Relaxed structures: BeZn4SeTe4

Biaxial strain was applied to BeZn4SeTe4 in the (001) plane. Positive strain is tensile. Indices refer to the conventional cell of the ordered crystal (Imm2). The atoms and the rest of the lattice relaxed, so that the only stress is the imposed one.

BeZn4SeTe4 (Imm2), -1.5% biaxial strain in the (001) plane, relaxed in r2SCAN:
{"group": "Imm2", "cell": {"a": 4.128, "b": 20.775, "c": 5.997}, "sites": [["Be", "2a", 0, 0, 0.0063], ["Se", "2b", 0, 0.5, 0.3064], ["Te", "4d", 0, 0.0912, 0.2646], ["Te", "4d", 0, 0.3032, 0.2671], ["Zn", "4d", 0, 0.1979, 0.0307], ["Zn", "4d", 0, 0.4105, 0.0348]]}

BeZn4SeTe4 (Imm2), -1.5% biaxial strain in the (001) plane, relaxed in PBEsol:
{"group": "Imm2", "cell": {"a": 4.095, "b": 20.607, "c": 5.954}, "sites": [["Be", "2a", 0, 0, 0.0047], ["Se", "2b", 0, 0.5, 0.3081], ["Te", "4d", 0, 0.0909, 0.2643], ["Te", "4d", 0, 0.3034, 0.2668], ["Zn", "4d", 0, 0.1978, 0.0314], ["Zn", "4d", 0, 0.4108, 0.0347]]}

BeZn4SeTe4 (Imm2), -0.75% biaxial strain in the (001) plane, relaxed in r2SCAN:
{"group": "Imm2", "cell": {"a": 4.16, "b": 20.933, "c": 5.952}, "sites": [["Be", "2a", 0, 0, 0.0066], ["Se", "2b", 0, 0.5, 0.3062], ["Te", "4d", 0, 0.0912, 0.2647], ["Te", "4d", 0, 0.3031, 0.267], ["Zn", "4d", 0, 0.1978, 0.0306], ["Zn", "4d", 0, 0.4105, 0.0349]]}

BeZn4SeTe4 (Imm2), -0.75% biaxial strain in the (001) plane, relaxed in PBEsol:
{"group": "Imm2", "cell": {"a": 4.126, "b": 20.764, "c": 5.907}, "sites": [["Be", "2a", 0, 0, 0.0049], ["Se", "2b", 0, 0.5, 0.308], ["Te", "4d", 0, 0.0909, 0.2644], ["Te", "4d", 0, 0.3033, 0.2667], ["Zn", "4d", 0, 0.1977, 0.0312], ["Zn", "4d", 0, 0.4107, 0.0348]]}

BeZn4SeTe4 (Imm2), +0.75% biaxial strain in the (001) plane, relaxed in r2SCAN:
{"group": "Imm2", "cell": {"a": 4.223, "b": 21.249, "c": 5.859}, "sites": [["Be", "2a", 0, 0, 0.0074], ["Se", "2b", 0, 0.5, 0.3062], ["Te", "4d", 0, 0.0912, 0.2649], ["Te", "4d", 0, 0.3031, 0.2667], ["Zn", "4d", 0, 0.1977, 0.0301], ["Zn", "4d", 0, 0.4104, 0.0351]]}

BeZn4SeTe4 (Imm2), +0.75% biaxial strain in the (001) plane, relaxed in PBEsol:
{"group": "Imm2", "cell": {"a": 4.188, "b": 21.078, "c": 5.811}, "sites": [["Be", "2a", 0, 0, 0.9946], ["Se", "2b", 0, 0.5, 0.6919], ["Te", "4d", 0, 0.0909, 0.7355], ["Te", "4d", 0, 0.3032, 0.7336], ["Zn", "4d", 0, 0.1976, 0.9692], ["Zn", "4d", 0, 0.4106, 0.965]]}

BeZn4SeTe4 (Imm2), +1.5% biaxial strain in the (001) plane, relaxed in r2SCAN:
{"group": "Imm2", "cell": {"a": 4.254, "b": 21.408, "c": 5.811}, "sites": [["Be", "2a", 0, 0, 0.0079], ["Se", "2b", 0, 0.5, 0.3063], ["Te", "4d", 0, 0.0912, 0.265], ["Te", "4d", 0, 0.303, 0.2665], ["Zn", "4d", 0, 0.1976, 0.0298], ["Zn", "4d", 0, 0.4104, 0.0352]]}

BeZn4SeTe4 (Imm2), +1.5% biaxial strain in the (001) plane, relaxed in PBEsol:
{"group": "Imm2", "cell": {"a": 4.219, "b": 21.235, "c": 5.763}, "sites": [["Be", "2a", 0, 0, 0.0058], ["Se", "2b", 0, 0.5, 0.3082], ["Te", "4d", 0, 0.0909, 0.2646], ["Te", "4d", 0, 0.3031, 0.2662], ["Zn", "4d", 0, 0.1975, 0.0305], ["Zn", "4d", 0, 0.4106, 0.0352]]}

BeZn4SeTe4 (Imm2), +1.5% biaxial strain in the (001) plane, other dimensions held, relaxed in r2SCAN:
{"group": "Imm2", "cell": {"a": 4.254, "b": 21.408, "c": 5.906}, "sites": [["Be", "2a", 0, 0, 0.0089], ["Se", "2b", 0, 0.5, 0.3052], ["Te", "4d", 0, 0.0913, 0.2651], ["Te", "4d", 0, 0.303, 0.267], ["Zn", "4d", 0, 0.1977, 0.0294], ["Zn", "4d", 0, 0.4104, 0.035]]}

BeZn4SeTe4 (Imm2), +1.5% biaxial strain in the (001) plane, other dimensions held, relaxed in PBEsol:
{"group": "Imm2", "cell": {"a": 4.219, "b": 21.235, "c": 5.86}, "sites": [["Be", "2a", 0, 0, 0.0069], ["Se", "2b", 0, 0.5, 0.307], ["Te", "4d", 0, 0.091, 0.2648], ["Te", "4d", 0, 0.3031, 0.2667], ["Zn", "4d", 0, 0.1976, 0.0301], ["Zn", "4d", 0, 0.4105, 0.035]]}
